Na3ScF2Cl4 (I4/mmm)

Na3ScF2Cl4 was derived from Na3ScF2Br4 (I4/mmm; itself a randomly generated crystal) by replacing Br by Cl.

How was it computed?
VASP relaxed the cell in r2SCAN, with PBE PAW potentials (F, Na_pv, Cl, Sc_sv), a 520 eV cutoff, Gaussian smearing of 0.02 eV. That geometry also served for the hybrid HSE03 (VASP). A copy was also relaxed with PBE (VASP).

Computing times, on virtual CPUs of a shared server
Method | k-points | One run
r2SCAN (VASP) | 4×4×4 | not given
r2SCAN (GPAW) | 4×4×4 | 7.1 min on 2 CPUs
PBE (VASP) | 4×4×4 | not given
MS2 (GPAW) | 4×4×4 | 6.8 min on 2 CPUs
HSE03 (VASP) | 2×2×2 | not given
One run is the wall time to compute the 10-atom cell from scratch, at fixed geometry with those k-points, plus any analysis of its bands, orbitals and charges, which differs between methods.

A machine-learned potential finds that this structure, once disturbed, distorts and gains at least 77 meV per atom. The HSE03 k-mesh misses a band edge, which was reached by a step of 0.08 eV along the r2SCAN bands.

What does the calculation predict?
Property | Method and value
Band gap (eV) | r2SCAN gives 4.80, HSE03 gives 5.45, PBE gives 4.20
Formation energy (eV/atom) | r2SCAN gives −2.531, PBE gives −2.304
Volume per atom (Å³) | r2SCAN gives 29.79, PBE gives 30.64

In r2SCAN the gap is indirect; the valence edge is mainly Cl p; the conduction edge is mainly Sc d.

What is known of its stability?
At 0 K, the machine-learned potential PET-MAD-S 1.6 finds it unstable, with imaginary vibration at the zone centre (down to 59i cm⁻¹).

Where are the atoms?
The crystal is tetragonal (I4/mmm). Its primitive cell in POSCAR format:
Na3ScF2Cl4
1.0
-4.2918 4.2918 4.0436
4.2918 -4.2918 4.0436
4.2918 4.2918 -4.0436
F Na Sc Cl
2 3 1 4
Direct
0.7571 0.7571 0
0.2429 0.2429 0
0.5 0.5 0
0.25 0.75 0.5
0.75 0.25 0.5
0 0 0
0.2954 0 0.2954
0 0.2954 0.2954
0.7046 0 0.7046
0 0.7046 0.7046

Sc has 4 Cl at 2.54 and 2 F at 1.96 Å.